Relaxed structures: P213 PdGa(100) on Pca21 ZrO2(100)

1 cell of PdGa(100) on 1 of ZrO2(100), with [001] along [010]; the film is strained by +4.0% and +3.6% in the plane and −3.3% along its normal. The learned potential PET-MAD placed the film on the substrate, for up to three pairs of terminations. DFT then relaxed up to 6 Å on each side of the interface, with the rest of the substrate held and the rest of the film rigid, and the same atoms of each slab alone.

The interface (10 Ga, 28 O, 10 Pd and 14 Zr atoms), relaxed in r2SCAN+rVV10:
62
Lattice="5.0641 0 0 0 5.0854 0 0 0 43.2" pbc="T T F"
O 0.026 3.837 6.683
O 2.509 1.144 6.866
Zr 1.216 2.555 7.633
Zr 3.831 5.036 7.789
O 2.74 3.485 8.488
O 0.097 1.267 8.744
O 0.111 3.8 9.281
O 2.765 0.863 9.61
Zr 3.851 2.543 10.229
Zr 1.19 5.065 10.517
O 2.206 3.311 11.113
O 4.886 1.264 11.531
O 4.88 3.803 11.852
O 2.175 0.709 12.323
Zr 1.179 2.551 12.859
Zr 3.885 0.008 13.184
O 2.889 3.252 13.72
O 0.195 1.272 14.247
O 0.195 3.814 14.432
O 2.889 0.709 14.959
Zr 3.885 2.551 15.495
Zr 1.179 0.008 15.82
O 2.175 3.252 16.356
O 4.869 1.272 16.883
O 4.869 3.814 17.068
O 2.175 0.709 17.595
Zr 1.179 2.551 18.131
Zr 3.885 0.008 18.456
O 2.889 3.252 18.992
O 0.192 1.264 19.474
O 0.178 3.818 19.771
O 2.877 0.749 20.228
Zr 3.883 2.531 20.791
Zr 1.201 0.007 21.096
O 2.251 3.337 21.648
O 4.953 1.292 22.059
O 4.98 3.874 22.554
O 2.272 0.849 22.893
Zr 1.254 2.518 23.476
Zr 3.866 0.025 23.751
O 2.711 3.569 24.287
O 4.884 1.538 24.614
Pd 2.356 3.027 26.435
Ga 5.019 2.053 26.489
Ga 2.287 0.446 27.079
Pd 4.877 4.53 27.224
Pd 3.799 1.935 28.66
Ga 1.357 3.029 28.73
Ga 3.832 4.596 29.538
Pd 1.257 0.525 29.614
Pd 2.389 3.045 31.017
Ga 4.849 2.041 31.055
Ga 2.31 0.405 31.926
Pd 4.894 4.487 31.988
Pd 3.823 1.964 33.35
Ga 1.33 2.953 33.42
Ga 3.826 4.554 34.231
Pd 1.308 0.527 34.261
Pd 2.352 3.014 35.725
Ga 4.853 2.094 35.924
Ga 2.501 0.415 36.531
Pd 4.931 4.605 36.468

The strained slab of P213 PdGa(100) alone (10 Ga and 10 Pd atoms), relaxed in r2SCAN+rVV10:
20
Lattice="5.0641 0 0 0 5.0854 0 0 0 24" pbc="T T F"
Ga 0.029 2.001 6.994
Pd 2.458 2.903 7.032
Ga 2.395 0.309 7.545
Pd 4.948 4.508 7.725
Pd 3.871 1.891 9.218
Ga 1.365 3.015 9.27
Ga 3.909 4.559 10.034
Pd 1.325 0.51 10.103
Pd 2.443 3.069 11.522
Ga 4.922 2.035 11.573
Ga 2.36 0.425 12.421
Pd 4.944 4.508 12.484
Pd 3.873 1.985 13.846
Ga 1.38 2.974 13.916
Ga 3.876 4.574 14.727
Pd 1.358 0.547 14.757
Pd 2.402 3.034 16.221
Ga 4.903 2.114 16.42
Ga 2.551 0.436 17.027
Pd 4.98 4.626 16.964
